Relaxed structures from a DFT study of Mn on Y's site in Y2O3 (Ia-3)

They can include metastable forms and reference structures, such as a clean host or a free molecule. Learned potentials proposed many of the starting structures, and made any amorphous part.

A periodic cell (MnO96Y63, charge -1, net moment 5 μB), relaxed in DD-r2SCAN (26.7% exact exchange):
160
Lattice="0 -10.5661 -10.5661 10.5661 0 10.5661 -10.5661 -10.5661 0" pbc="T T T"
O -1.602 -11.834 -9.408
O -4.13 -14.245 -9.304
O -6.552 -17.003 -8.965
Y -7.925 -18.491 -7.924
Y -4.939 -15.844 -7.931
Y -2.642 -13.208 -7.924
Y -0.345 -10.571 -7.916
O -6.55 -14.695 -6.881
O -4.018 -11.723 -6.884
O 1.268 -9.413 -6.883
O -6.433 -19.526 -6.555
O -4.123 -17.447 -6.553
O -1.155 -12.171 -6.543
O -8.965 -17.117 -6.435
O -3.683 -14.581 -6.44
O -1.604 -9.302 -6.435
Y -5.284 -13.207 -5.629
Y 0.003 -7.93 -5.622
Y -2.637 -16.189 -5.279
Y -7.926 -15.504 -5.283
Y -2.634 -10.919 -5.277
Y 2.641 -10.241 -5.265
Y -5.282 -18.491 -4.941
Y 0.04 -13.204 -4.901
O -3.678 -19.859 -4.133
O -6.883 -17.111 -4.127
O -1.611 -14.582 -4.118
O 1.603 -11.825 -4.132
O -3.683 -9.3 -4.126
O -1.154 -17.45 -4.014
O -6.44 -14.244 -4.014
O -4.13 -12.171 -4.014
O 1.164 -8.956 -4.015
O -1.158 -6.884 -4.014
O -4.016 -17.002 -3.68
O -9.299 -14.693 -3.677
O 1.258 -14.699 -3.679
O -1.271 -11.724 -3.669
O 4.021 -9.396 -3.686
Y -2.642 -18.491 -2.641
Y -5.629 -15.85 -2.641
Y -0.326 -15.832 -2.641
Y -7.925 -13.208 -2.641
Y -2.638 -13.211 -2.64
Mn 2.641 -13.208 -2.641
Y -4.937 -10.566 -2.642
Y 0.38 -10.607 -2.637
Y 5.607 -10.584 -2.641
Y -2.642 -7.925 -2.641
Y 2.642 -7.929 -2.644
Y -0.348 -5.284 -2.64
O -1.269 -19.98 -1.602
O 1.26 -17.02 -1.595
O -4.023 -14.694 -1.599
O -6.552 -11.723 -1.604
O 4.023 -11.716 -1.603
O -1.262 -9.412 -1.604
O 1.267 -6.437 -1.604
O -1.171 -14.253 -1.26
O -9.411 -12.171 -1.267
O 1.149 -12.17 -1.258
O -4.127 -8.966 -1.267
O 6.436 -8.966 -1.268
O 4.128 -6.882 -1.266
O -1.155 -3.679 -1.267
O -6.889 -14.581 -1.156
O -3.685 -11.833 -1.154
O 6.892 -11.834 -1.164
O 1.613 -9.296 -1.157
O -1.602 -6.549 -1.156
O -1.607 -17.122 -1.148
O 3.678 -14.59 -1.15
Y 5.241 -13.212 -0.38
Y 0.004 -7.933 -0.352
Y -0.003 -18.491 -0.34
Y -5.283 -13.208 -0.344
Y 2.641 -16.174 -0.017
Y -2.642 -15.508 0.003
Y -7.925 -10.911 0.001
Y 2.645 -10.947 -0.04
Y -2.635 -10.222 -0.004
Y 7.918 -10.226 -0.003
Y 2.639 -5.63 0.001
Y -2.651 -4.93 -0.004
Y 0.017 -13.208 0.326
Y -5.288 -7.919 0.341
Y 5.277 -7.932 0.345
Y -0.001 -2.643 0.348
O 1.595 -14.588 1.171
O -1.601 -11.835 1.154
O -6.886 -9.298 1.154
O 3.678 -9.305 1.155
O 6.88 -6.554 1.162
O -3.681 -6.548 1.153
O 1.603 -4.015 1.155
O 1.148 -17.455 1.274
O -4.131 -14.247 1.269
O -6.439 -12.165 1.262
O 4.124 -12.18 1.271
O -1.153 -8.963 1.265
O 9.404 -8.968 1.272
O 1.156 -6.884 1.266
O -1.274 -14.7 1.607
O 1.267 -11.731 1.611
O -4.013 -9.405 1.598
O 6.547 -9.414 1.603
O 4.014 -6.44 1.602
O -1.267 -4.127 1.602
O 1.266 -1.155 1.599
Y 0.34 -15.851 2.642
Y -2.642 -13.208 2.642
Y 2.638 -13.209 2.638
Y -5.625 -10.564 2.642
Y -0.341 -10.57 2.637
Y 4.929 -10.571 2.634
Y -2.639 -7.922 2.639
Y 2.641 -7.925 2.642
Y 7.921 -7.928 2.645
Y 5.622 -5.279 2.648
Y 2.644 -2.641 2.647
Y 0.352 -5.278 2.651
O -4.011 -11.716 3.678
O 1.267 -9.409 3.683
O -1.266 -6.435 3.681
O 9.294 -6.444 3.686
O 4.015 -4.119 3.674
O 1.155 -14.25 4.023
O -1.154 -12.169 4.016
O 4.126 -8.965 4.018
O 6.434 -6.886 4.019
O 1.157 -3.67 4.013
O 3.678 -11.834 4.13
O -1.599 -9.295 4.123
O 1.604 -6.544 4.129
O 6.883 -4.015 4.131
O 3.686 -1.261 4.113
Y 0.004 -7.917 4.939
Y 5.265 -2.642 4.959
Y -2.643 -10.907 5.282
Y 2.642 -10.219 5.283
Y 7.916 -5.628 5.289
Y 2.636 -4.902 5.325
Y -0.001 -13.208 5.629
Y 5.277 -7.916 5.637
O 1.604 -11.834 6.44
O 3.669 -6.554 6.442
O 8.967 -4.017 6.438
O 4.132 -3.679 6.543
O 6.453 -1.596 6.545
O 1.154 -8.968 6.55
O -1.262 -11.722 6.883
O 4.014 -9.412 6.888
O 6.543 -6.437 6.888
Y 0.344 -10.566 7.925
Y 2.639 -7.92 7.928
Y 4.901 -5.242 7.921
Y 7.919 -2.639 7.924
O 6.553 -4.125 8.953
O 4.118 -6.893 9.299
O 1.598 -9.305 9.411

A periodic cell (MnO96Y63, charge +1, net moment 3 μB), relaxed in r2SCAN:
160
Lattice="0 -10.6089 -10.6089 10.6089 0 10.6089 -10.6089 -10.6089 0" pbc="T T T"
O -1.615 -11.889 -9.454
O -4.174 -14.301 -9.355
O -6.593 -17.052 -9.015
Y -7.958 -18.566 -7.956
Y -4.964 -15.91 -7.955
Y -2.653 -13.261 -7.955
Y -0.343 -10.612 -7.957
O -6.581 -14.743 -6.916
O -4.023 -11.761 -6.915
O 1.286 -9.471 -6.896
O -6.468 -19.618 -6.565
O -4.141 -17.516 -6.573
O -1.133 -12.222 -6.556
O -9.002 -17.196 -6.457
O -3.692 -14.634 -6.457
O -1.603 -9.337 -6.467
Y -5.302 -13.255 -5.652
Y 0.002 -7.975 -5.64
Y -2.635 -16.25 -5.3
Y -7.958 -15.565 -5.303
Y -2.637 -10.953 -5.306
Y 2.691 -10.286 -5.283
Y -5.299 -18.554 -4.958
Y 0.045 -13.231 -4.895
O -3.694 -9.326 -4.152
O -3.705 -19.956 -4.142
O -6.922 -17.189 -4.139
O -1.528 -14.633 -4.147
O -1.14 -17.506 -4.016
O -6.462 -14.301 -4.031
O -4.123 -12.216 -4.035
O 1.833 -11.999 -3.957
O 1.155 -9.082 -4.023
O -1.155 -6.918 -4.024
O -4.024 -17.067 -3.695
O -9.338 -14.758 -3.692
O -1.218 -11.765 -3.688
O 4.034 -9.434 -3.689
O 1.389 -14.568 -3.47
Y -2.653 -18.566 -2.651
Y -5.654 -15.913 -2.651
Y -7.958 -13.261 -2.651
Y -2.652 -13.26 -2.651
Mn 2.651 -13.261 -2.651
Y -4.957 -10.605 -2.657
Y 5.627 -10.629 -2.691
Y -2.653 -7.957 -2.651
Y -0.324 -15.893 -2.612
Y 0.407 -10.656 -2.621
Y 2.651 -7.958 -2.65
Y -0.35 -5.309 -2.645
O 3.913 -11.955 -1.833
O -1.283 -20.065 -1.608
O 1.268 -17.089 -1.614
O -4.03 -14.75 -1.615
O -6.578 -11.765 -1.611
O -1.254 -9.477 -1.612
O 1.268 -6.487 -1.605
O 1.344 -12.443 -1.389
O 3.47 -14.524 -1.344
O -1.176 -14.299 -1.268
O -9.454 -12.221 -1.271
O -4.152 -8.996 -1.279
O 6.442 -9.017 -1.286
O 4.132 -6.917 -1.274
O -1.183 -3.698 -1.268
O -1.602 -17.175 -1.16
O -6.918 -14.641 -1.155
O -3.693 -11.885 -1.17
O 6.83 -11.89 -1.155
O 1.614 -9.392 -1.155
O -1.613 -6.588 -1.15
Y 5.256 -13.292 -0.407
Y -0.008 -18.577 -0.344
Y -5.307 -13.261 -0.347
Y -0.004 -7.973 -0.342
Y 2.611 -16.237 -0.019
Y -2.665 -15.568 0.007
Y -7.958 -10.957 0
Y 2.682 -11.017 -0.046
Y -2.654 -10.268 -0.002
Y 7.937 -10.273 -0.002
Y 2.644 -5.653 0.005
Y -2.669 -4.961 0.003
Y 0.019 -13.301 0.324
Y 5.3 -7.956 0.342
Y -5.309 -7.938 0.337
Y -0.005 -2.658 0.349
O -1.594 -11.896 1.139
O 3.691 -9.356 1.133
O 1.613 -14.644 1.176
O 4.148 -12.224 1.218
O -6.914 -9.327 1.155
O -3.704 -6.577 1.165
O 6.905 -6.574 1.166
O 1.605 -4.036 1.183
O 1.16 -17.514 1.263
O -4.152 -14.305 1.283
O -6.47 -12.225 1.277
O -1.165 -9.007 1.274
O 9.443 -9.007 1.271
O 1.15 -6.916 1.284
O 1.279 -11.765 1.528
O -1.263 -14.752 1.601
O -4.036 -9.444 1.603
O 6.576 -9.445 1.603
O 4.024 -6.458 1.614
O -1.284 -4.153 1.613
O 1.274 -1.171 1.614
Y -5.651 -10.603 2.642
Y -0.338 -10.612 2.635
Y 4.96 -10.607 2.637
Y 0.344 -15.92 2.664
Y -2.653 -13.261 2.653
Y 2.652 -13.261 2.652
Y -2.654 -7.958 2.654
Y 2.651 -7.957 2.653
Y 7.956 -7.956 2.652
Y 0.342 -5.307 2.67
Y 5.639 -5.301 2.672
Y 2.65 -2.653 2.654
O -4.044 -11.771 3.705
O 1.278 -9.455 3.692
O -1.274 -6.468 3.704
O 9.338 -6.469 3.704
O 4.023 -4.149 3.779
O 1.163 -14.298 4.03
O -1.155 -12.218 4.023
O 4.152 -8.998 4.023
O 6.467 -6.907 4.033
O 3.697 -11.878 4.123
O -1.603 -9.34 4.141
O 1.155 -3.69 4.089
O 3.689 -1.27 4.131
O 1.611 -6.558 4.174
O 6.896 -4.017 4.168
Y 0.002 -7.958 4.964
Y 5.283 -2.613 4.982
Y -2.642 -10.954 5.299
Y 2.658 -10.261 5.301
Y 7.956 -5.646 5.309
Y 2.62 -4.896 5.352
Y 5.306 -7.94 5.649
Y 0 -13.262 5.654
O 1.611 -11.881 6.462
O 3.688 -6.521 6.461
O 8.995 -4.029 6.477
O 1.17 -8.997 6.581
O 6.478 -1.615 6.575
O 3.958 -3.47 6.696
O -1.277 -11.773 6.922
O 4.034 -9.427 6.912
O 6.556 -6.437 6.918
Y 4.895 -5.258 7.927
Y 0.347 -10.61 7.957
Y 2.651 -7.956 7.957
Y 7.954 -2.654 7.958
O 6.52 -4.149 8.995
O 4.147 -6.832 9.33
O 1.615 -9.333 9.446

A periodic cell (MnO96Y63, net moment 4 μB), relaxed in r2SCAN:
160
Lattice="0 -10.6089 -10.6089 10.6089 0 10.6089 -10.6089 -10.6089 0" pbc="T T T"
O -4.162 -14.296 -9.351
O -1.604 -11.884 -9.442
O -6.594 -17.051 -9.017
Y -7.957 -18.566 -7.956
Y -4.968 -15.902 -7.965
Y -2.653 -13.262 -7.956
Y -0.337 -10.621 -7.947
O -6.583 -14.748 -6.906
O -4.019 -11.764 -6.902
O 1.289 -9.472 -6.894
O -6.47 -19.624 -6.573
O -4.156 -17.52 -6.587
O -1.144 -12.227 -6.561
O -8.999 -17.199 -6.453
O -3.702 -14.639 -6.47
O -1.599 -9.341 -6.456
Y -5.299 -13.259 -5.645
Y 0.009 -7.981 -5.634
Y -2.658 -16.259 -5.307
Y -7.956 -15.57 -5.297
Y -2.628 -10.963 -5.295
Y 2.683 -10.306 -5.281
Y -5.304 -18.566 -4.963
Y 0.032 -13.294 -4.911
O -3.687 -19.937 -4.158
O -6.925 -17.196 -4.136
O -1.629 -14.636 -4.146
O -3.693 -9.328 -4.149
O -1.167 -17.525 -4.034
O -6.459 -14.307 -4.026
O -4.132 -12.212 -4.028
O 1.783 -12.024 -3.995
O 1.161 -9.088 -4.021
O -1.152 -6.921 -4.023
O -4.037 -17.072 -3.697
O -9.334 -14.755 -3.687
O 1.219 -14.809 -3.719
O -1.221 -11.787 -3.684
O 4.042 -9.445 -3.706
Y -2.653 -18.566 -2.651
Y -0.349 -15.911 -2.652
Y -7.957 -13.262 -2.651
Mn 2.652 -13.261 -2.651
Y -4.961 -10.604 -2.656
Y 5.652 -10.612 -2.651
Y -2.653 -7.957 -2.651
Y -5.654 -15.922 -2.648
Y -2.655 -13.266 -2.648
Y 0.415 -10.688 -2.622
Y 2.657 -7.982 -2.648
Y -0.345 -5.311 -2.647
O -1.269 -20.06 -1.606
O 1.262 -17.078 -1.597
O -4.034 -14.758 -1.605
O -6.58 -11.768 -1.616
O 4.084 -11.714 -1.584
O -1.259 -9.484 -1.618
O 1.273 -6.493 -1.618
O 1.347 -12.407 -1.363
O 3.52 -14.499 -1.308
O -1.17 -14.3 -1.271
O -9.455 -12.216 -1.277
O -4.153 -8.993 -1.28
O 6.47 -8.998 -1.269
O 4.139 -6.93 -1.272
O -1.174 -3.702 -1.275
O -6.918 -14.646 -1.158
O -3.705 -11.882 -1.162
O 6.932 -11.887 -1.157
O 1.608 -9.384 -1.151
O -1.613 -6.586 -1.154
O -1.619 -17.195 -1.145
Y 5.272 -13.229 -0.392
Y -0.003 -7.98 -0.354
Y -0.002 -18.566 -0.34
Y -5.307 -13.265 -0.347
Y 2.62 -16.217 -0.022
Y -2.654 -15.571 0.008
Y -7.958 -10.953 -0.006
Y 2.707 -10.988 -0.02
Y -2.655 -10.269 -0.006
Y 7.962 -10.264 0.004
Y 2.647 -5.663 -0.003
Y -2.677 -4.951 -0.008
Y 0.034 -13.291 0.321
Y -5.315 -7.933 0.331
Y -0.006 -2.655 0.342
Y 5.31 -7.96 0.353
O -1.596 -11.895 1.137
O -6.916 -9.324 1.15
O 1.615 -14.64 1.186
O 3.706 -9.341 1.165
O -3.707 -6.573 1.153
O 6.912 -6.575 1.176
O 1.603 -4.039 1.15
O 1.164 -17.508 1.27
O -4.149 -14.304 1.283
O -6.466 -12.217 1.264
O 4.157 -12.23 1.291
O -1.166 -9.006 1.268
O 9.459 -9.004 1.284
O 1.155 -6.924 1.267
O -1.261 -14.753 1.606
O 1.272 -11.777 1.565
O -4.039 -9.442 1.597
O 6.586 -9.45 1.616
O 4.027 -6.456 1.613
O -1.286 -4.15 1.599
O 1.278 -1.166 1.603
Y -5.652 -10.606 2.639
Y -0.34 -10.615 2.634
Y -2.66 -7.956 2.645
Y 0.336 -5.309 2.644
Y 2.652 -2.662 2.641
Y 0.347 -15.918 2.667
Y -2.653 -13.262 2.653
Y 2.651 -13.252 2.665
Y 4.967 -10.605 2.662
Y 2.652 -7.957 2.653
Y 7.963 -7.958 2.661
Y 5.643 -5.299 2.672
O -4.045 -11.77 3.7
O 1.276 -9.458 3.693
O -1.283 -6.465 3.69
O 9.343 -6.472 3.709
O 4.031 -4.137 3.741
O 1.161 -14.306 4.042
O -1.156 -12.219 4.023
O 4.148 -8.99 4.039
O 6.47 -6.909 4.038
O 1.146 -3.684 4.015
O -1.609 -9.339 4.13
O 1.597 -6.573 4.141
O 3.688 -1.274 4.12
O 3.7 -11.875 4.156
O 6.9 -4.019 4.169
Y -0.007 -7.954 4.953
Y 5.269 -2.623 4.985
Y -2.651 -10.952 5.298
Y 2.656 -10.251 5.309
Y 7.959 -5.646 5.312
Y 2.597 -4.926 5.326
Y 0.001 -13.258 5.653
Y 5.307 -7.934 5.66
O 1.613 -11.877 6.464
O 3.696 -6.53 6.457
O 9.009 -4.032 6.468
O 1.164 -8.985 6.578
O 6.473 -1.614 6.577
O 3.956 -3.507 6.669
O -1.272 -11.765 6.911
O 4.031 -9.421 6.924
O 6.562 -6.43 6.924
Y 4.888 -5.226 7.928
Y 0.349 -10.601 7.954
Y 2.646 -7.932 7.954
Y 7.959 -2.648 7.954
O 6.525 -4.127 8.99
O 4.143 -6.826 9.327
O 1.62 -9.327 9.442

A periodic cell (MnO96Y63, charge -1, net moment 5 μB), relaxed in r2SCAN:
160
Lattice="0 -10.6089 -10.6089 10.6089 0 10.6089 -10.6089 -10.6089 0" pbc="T T T"
O -1.609 -11.884 -9.449
O -4.149 -14.302 -9.341
O -6.581 -17.069 -9.002
Y -7.958 -18.566 -7.956
Y -4.96 -15.909 -7.964
Y -2.653 -13.261 -7.956
Y -0.346 -10.614 -7.948
O -6.579 -14.756 -6.909
O -4.032 -11.768 -6.912
O 1.275 -9.454 -6.911
O -6.457 -19.606 -6.584
O -4.142 -17.518 -6.582
O -1.157 -12.221 -6.572
O -9.001 -17.189 -6.459
O -3.697 -14.638 -6.463
O -1.61 -9.337 -6.459
Y -5.305 -13.26 -5.651
Y 0.003 -7.963 -5.644
Y -2.647 -16.254 -5.3
Y -7.958 -15.568 -5.304
Y -2.645 -10.963 -5.299
Y 2.652 -10.285 -5.286
Y -5.303 -18.566 -4.962
Y 0.041 -13.256 -4.921
O -3.693 -19.938 -4.152
O -6.911 -17.182 -4.145
O -1.616 -14.639 -4.136
O 1.614 -11.879 -4.146
O -3.697 -9.336 -4.145
O -1.156 -17.52 -4.028
O -6.464 -14.302 -4.029
O -4.148 -12.22 -4.029
O 1.166 -8.994 -4.029
O -1.161 -6.912 -4.029
O -4.03 -17.069 -3.695
O -9.335 -14.755 -3.692
O 1.269 -14.756 -3.689
O -1.277 -11.77 -3.684
O 4.035 -9.436 -3.701
Y -2.653 -18.566 -2.652
Y -5.651 -15.914 -2.652
Y -0.325 -15.895 -2.651
Y -7.958 -13.261 -2.652
Y -2.648 -13.265 -2.65
Mn 2.651 -13.261 -2.651
Y -4.958 -10.609 -2.653
Y 5.628 -10.627 -2.652
Y -2.653 -7.957 -2.652
Y 2.652 -7.962 -2.655
Y -0.348 -5.305 -2.65
Y 0.382 -10.651 -2.646
O -1.276 -20.063 -1.609
O 1.268 -17.086 -1.602
O -4.037 -14.755 -1.605
O -6.58 -11.768 -1.611
O 4.034 -11.767 -1.614
O -1.269 -9.453 -1.611
O 1.274 -6.462 -1.61
O -1.174 -14.311 -1.268
O -9.451 -12.221 -1.274
O 1.157 -12.224 -1.269
O -4.146 -9.001 -1.275
O 6.459 -9.003 -1.275
O 4.146 -6.91 -1.273
O -1.158 -3.694 -1.274
O -1.613 -17.194 -1.151
O -6.917 -14.639 -1.158
O 3.689 -14.644 -1.157
O -3.7 -11.883 -1.157
O 6.918 -11.884 -1.167
O 1.619 -9.333 -1.16
O -1.609 -6.578 -1.158
Y 5.262 -13.267 -0.382
Y 0.004 -7.966 -0.353
Y -0.003 -18.566 -0.341
Y -5.305 -13.262 -0.345
Y 2.651 -16.238 -0.018
Y -2.653 -15.572 0.002
Y -7.957 -10.955 0.001
Y 2.657 -10.992 -0.041
Y -2.646 -10.264 -0.004
Y 7.95 -10.269 -0.003
Y 2.65 -5.652 0.001
Y -2.662 -4.951 -0.004
Y 0.017 -13.261 0.325
Y -5.309 -7.951 0.341
Y 5.299 -7.964 0.346
Y -0.001 -2.654 0.348
O 1.602 -14.645 1.174
O -1.608 -11.885 1.156
O -6.914 -9.334 1.156
O 3.692 -9.341 1.157
O -3.696 -6.576 1.156
O 6.908 -6.583 1.164
O 1.61 -4.03 1.158
O 1.151 -17.526 1.281
O -4.15 -14.304 1.276
O -6.464 -12.215 1.269
O 4.143 -12.229 1.277
O -1.155 -9 1.273
O 9.444 -9.005 1.279
O 1.158 -6.913 1.274
O -1.281 -14.762 1.613
O 1.274 -11.776 1.616
O 6.575 -9.454 1.61
O -4.027 -9.445 1.605
O 4.028 -6.464 1.608
O -1.274 -4.146 1.609
O 1.273 -1.158 1.606
Y 2.648 -13.262 2.648
Y -0.341 -10.613 2.647
Y 4.95 -10.614 2.644
Y 0.341 -15.915 2.653
Y -2.653 -13.261 2.653
Y -5.647 -10.607 2.653
Y -2.65 -7.954 2.65
Y 2.651 -7.957 2.653
Y 7.953 -7.96 2.656
Y 0.353 -5.3 2.662
Y 5.644 -5.301 2.659
Y 2.655 -2.651 2.658
O -4.025 -11.761 3.693
O 1.274 -9.45 3.697
O -1.273 -6.459 3.696
O 9.33 -6.468 3.701
O 4.029 -4.137 3.69
O 1.158 -14.308 4.037
O -1.156 -12.218 4.03
O 4.145 -9.001 4.032
O 6.458 -6.914 4.033
O 1.16 -3.685 4.029
O 3.693 -11.884 4.148
O -1.605 -9.331 4.141
O 1.611 -6.572 4.149
O 6.91 -4.029 4.15
O 3.701 -1.269 4.132
Y 0.004 -7.949 4.96
Y 5.285 -2.652 4.981
Y -2.654 -10.951 5.303
Y 2.653 -10.261 5.305
Y 7.949 -5.65 5.31
Y 2.646 -4.922 5.347
Y -0.001 -13.261 5.651
Y 5.299 -7.948 5.659
O 1.611 -11.884 6.464
O 3.683 -6.581 6.466
O 9.003 -4.031 6.463
O 1.157 -9.004 6.579
O 4.146 -3.69 6.575
O 6.477 -1.603 6.573
O -1.269 -11.767 6.911
O 4.029 -9.452 6.916
O 6.571 -6.461 6.917
Y 0.345 -10.609 7.957
Y 2.65 -7.952 7.961
Y 4.921 -5.263 7.952
Y 7.951 -2.649 7.956
O 6.58 -4.144 8.989
O 4.136 -6.919 9.335
O 1.605 -9.341 9.451
